Relaxed surfaces of Si3Hf3As2Te (P4/nmm)

Miller indices refer to the conventional cell with roughly a = 3.6 Å, c = 26.2 Å. A slab's termination, or an adsorbate's site, needn't be the most stable one. Unless it was free, the lattice is the bulk crystal's, which may come from another functional.

A (001) slab (4 As, 6 Hf, 6 Si and 2 Te atoms), relaxed in RPBE:
18
Lattice="3.6051 0 0 0 3.6051 0 0 0 38.6666" pbc="T T F"
Te 2.704 2.704 7.373
Hf 0.901 0.901 8.84
Si 2.704 0.901 10.98
Si 0.901 2.704 10.98
Hf 2.704 2.704 13.165
As 0.901 0.901 14.201
As 2.704 2.704 16.1
Hf 0.901 0.901 17.142
Si 2.704 0.901 19.333
Si 0.901 2.704 19.333
Hf 2.704 2.704 21.525
As 0.901 0.901 22.567
As 2.704 2.704 24.465
Hf 0.901 0.901 25.502
Si 2.704 0.901 27.686
Si 0.901 2.704 27.686
Hf 2.704 2.704 29.826
Te 0.901 0.901 31.294

A (001) slab with H added as an adsorbate (16 As, 1 H, 24 Hf, 24 Si and 8 Te atoms), relaxed in RPBE with the first 40 atoms held:
73
Lattice="7.2102 0 0 0 7.2102 0 0 0 38.6666" pbc="T T F"
Te 2.704 2.704 6.123
Te 6.309 2.704 6.123
Te 2.704 6.309 6.123
Te 6.309 6.309 6.123
Hf 0.901 0.901 7.59
Hf 4.506 0.901 7.59
Hf 0.901 4.506 7.59
Hf 4.506 4.506 7.59
Si 2.704 0.901 9.73
Si 6.309 0.901 9.73
Si 0.901 2.704 9.73
Si 4.506 2.704 9.73
Si 2.704 4.506 9.73
Si 6.309 4.506 9.73
Si 0.901 6.309 9.73
Si 4.506 6.309 9.73
Hf 2.704 2.704 11.915
Hf 6.309 2.704 11.915
Hf 2.704 6.309 11.915
Hf 6.309 6.309 11.915
As 0.901 0.901 12.951
As 4.506 0.901 12.951
As 0.901 4.506 12.951
As 4.506 4.506 12.951
As 2.704 2.704 14.85
As 6.309 2.704 14.85
As 2.704 6.309 14.85
As 6.309 6.309 14.85
Hf 0.901 0.901 15.892
Hf 4.506 0.901 15.892
Hf 0.901 4.506 15.892
Hf 4.506 4.506 15.892
Si 2.704 0.901 18.083
Si 6.309 0.901 18.083
Si 0.901 2.704 18.083
Si 4.506 2.704 18.083
Si 2.704 4.506 18.083
Si 6.309 4.506 18.083
Si 0.901 6.309 18.083
Si 4.506 6.309 18.083
Hf 2.705 2.704 20.276
Hf 6.307 2.704 20.276
Hf 2.703 6.309 20.281
Hf 6.309 6.309 20.281
As 0.901 0.903 21.308
As 4.506 0.901 21.318
As 0.901 4.504 21.308
As 4.506 4.508 21.318
As 2.715 2.704 23.207
As 6.298 2.704 23.207
As 2.703 6.31 23.227
As 6.309 6.31 23.227
Hf 0.901 0.925 24.231
Hf 0.901 4.483 24.23
Hf 4.506 0.897 24.256
Hf 4.506 4.511 24.255
Si 0.901 6.31 26.28
Si 2.711 0.907 26.437
Si 6.302 0.907 26.437
Si 0.901 2.706 26.435
Si 4.506 2.706 26.447
Si 2.709 4.502 26.437
Si 6.304 4.502 26.437
Si 4.506 6.309 26.431
H 0.901 6.323 27.912
Hf 2.69 2.704 28.574
Hf 6.323 2.704 28.574
Hf 2.749 6.31 28.587
Hf 6.264 6.31 28.587
Te 0.901 0.901 30.086
Te 4.506 0.918 30.073
Te 0.901 4.509 30.077
Te 4.506 4.488 30.074

A (001) slab with H added as an adsorbate (16 As, 1 H, 24 Hf, 24 Si and 8 Te atoms), relaxed in RPBE with the first 40 atoms held:
73
Lattice="7.2102 0 0 0 7.2102 0 0 0 38.6666" pbc="T T F"
Te 2.704 2.704 6.123
Te 6.309 2.704 6.123
Te 2.704 6.309 6.123
Te 6.309 6.309 6.123
Hf 0.901 0.901 7.59
Hf 4.506 0.901 7.59
Hf 0.901 4.506 7.59
Hf 4.506 4.506 7.59
Si 2.704 0.901 9.73
Si 6.309 0.901 9.73
Si 0.901 2.704 9.73
Si 4.506 2.704 9.73
Si 2.704 4.506 9.73
Si 6.309 4.506 9.73
Si 0.901 6.309 9.73
Si 4.506 6.309 9.73
Hf 2.704 2.704 11.915
Hf 6.309 2.704 11.915
Hf 2.704 6.309 11.915
Hf 6.309 6.309 11.915
As 0.901 0.901 12.951
As 4.506 0.901 12.951
As 0.901 4.506 12.951
As 4.506 4.506 12.951
As 2.704 2.704 14.85
As 6.309 2.704 14.85
As 2.704 6.309 14.85
As 6.309 6.309 14.85
Hf 0.901 0.901 15.892
Hf 4.506 0.901 15.892
Hf 0.901 4.506 15.892
Hf 4.506 4.506 15.892
Si 2.704 0.901 18.083
Si 6.309 0.901 18.083
Si 0.901 2.704 18.083
Si 4.506 2.704 18.083
Si 2.704 4.506 18.083
Si 6.309 4.506 18.083
Si 0.901 6.309 18.083
Si 4.506 6.309 18.083
Hf 2.704 2.704 20.275
Hf 6.309 2.704 20.279
Hf 2.704 6.309 20.279
Hf 6.309 6.309 20.277
As 0.901 0.901 21.311
As 4.507 0.901 21.311
As 0.901 4.507 21.311
As 4.507 4.507 21.311
As 2.704 2.704 23.208
As 6.309 2.704 23.218
As 2.704 6.309 23.218
As 6.309 6.309 23.225
Hf 0.904 0.904 24.252
Hf 4.503 0.904 24.252
Hf 0.904 4.503 24.252
Hf 4.503 4.503 24.252
Si 2.704 0.886 26.444
Si 6.309 0.914 26.439
Si 0.886 2.704 26.444
Si 4.522 2.704 26.444
Si 2.704 4.522 26.444
Si 6.309 4.494 26.439
Si 0.914 6.309 26.439
Si 4.494 6.309 26.439
Hf 2.704 2.704 28.632
Hf 6.309 2.704 28.615
Hf 2.704 6.309 28.615
Hf 6.309 6.309 28.56
Te 0.884 0.884 30.051
Te 4.524 0.884 30.051
Te 0.884 4.524 30.051
Te 4.524 4.524 30.051
H 2.704 2.704 30.51

A (001) slab with OH added as an adsorbate (16 As, 1 H, 24 Hf, 1 O, 24 Si and 8 Te atoms), relaxed in RPBE with the first 40 atoms held:
74
Lattice="7.2102 0 0 0 7.2102 0 0 0 38.6666" pbc="T T F"
Te 2.704 2.704 6.123
Te 6.309 2.704 6.123
Te 2.704 6.309 6.123
Te 6.309 6.309 6.123
Hf 0.901 0.901 7.59
Hf 4.506 0.901 7.59
Hf 0.901 4.506 7.59
Hf 4.506 4.506 7.59
Si 2.704 0.901 9.73
Si 6.309 0.901 9.73
Si 0.901 2.704 9.73
Si 4.506 2.704 9.73
Si 2.704 4.506 9.73
Si 6.309 4.506 9.73
Si 0.901 6.309 9.73
Si 4.506 6.309 9.73
Hf 2.704 2.704 11.915
Hf 6.309 2.704 11.915
Hf 2.704 6.309 11.915
Hf 6.309 6.309 11.915
As 0.901 0.901 12.951
As 4.506 0.901 12.951
As 0.901 4.506 12.951
As 4.506 4.506 12.951
As 2.704 2.704 14.85
As 6.309 2.704 14.85
As 2.704 6.309 14.85
As 6.309 6.309 14.85
Hf 0.901 0.901 15.892
Hf 4.506 0.901 15.892
Hf 0.901 4.506 15.892
Hf 4.506 4.506 15.892
Si 2.704 0.901 18.083
Si 6.309 0.901 18.083
Si 0.901 2.704 18.083
Si 4.506 2.704 18.083
Si 2.704 4.506 18.083
Si 6.309 4.506 18.083
Si 0.901 6.309 18.083
Si 4.506 6.309 18.083
Hf 2.704 2.704 20.278
Hf 6.309 2.704 20.277
Hf 2.704 6.309 20.276
Hf 6.309 6.309 20.278
As 0.904 0.899 21.31
As 4.505 0.899 21.309
As 0.903 4.508 21.311
As 4.504 4.508 21.31
As 2.704 2.704 23.218
As 6.31 2.704 23.203
As 2.704 6.308 23.238
As 6.31 6.308 23.219
Hf 0.894 0.909 24.251
Hf 4.515 0.909 24.251
Hf 0.894 4.499 24.253
Hf 4.515 4.498 24.252
Si 2.704 0.924 26.41
Si 2.705 4.479 26.413
Si 0.877 6.31 26.416
Si 4.532 6.309 26.415
Si 6.31 0.915 26.466
Si 0.892 2.703 26.463
Si 4.517 2.703 26.463
Si 6.309 4.495 26.471
Hf 2.706 6.308 28.485
Hf 2.706 2.694 28.592
Hf 6.309 6.321 28.595
Hf 6.31 2.71 28.786
Te 0.988 0.827 30.03
Te 4.418 0.826 30.027
Te 0.987 4.583 30.006
Te 4.426 4.578 30.013
O 6.305 2.577 30.972
H 6.359 3.341 31.568
